Relaxed crystal structures

Y3InC (Pm-3m), relaxed in r2SCAN+rVV10:
{"group": "Pm-3m", "cell": {"a": 4.904}, "sites": [["Y", "3c", 0, 0.5, 0.5], ["In", "1a", 0, 0, 0], ["C", "1b", 0.5, 0.5, 0.5]]}

Tb3AlC (Pm-3m), relaxed in r2SCAN+rVV10:
{"group": "Pm-3m", "cell": {"a": 4.889}, "sites": [["Tb", "3c", 0, 0.5, 0.5], ["Al", "1a", 0, 0, 0], ["C", "1b", 0.5, 0.5, 0.5]]}

Sc3AlC (Pm-3m), relaxed in r2SCAN+rVV10:
{"group": "Pm-3m", "cell": {"a": 4.494}, "sites": [["Sc", "3c", 0, 0.5, 0.5], ["Al", "1a", 0, 0, 0], ["C", "1b", 0.5, 0.5, 0.5]]}
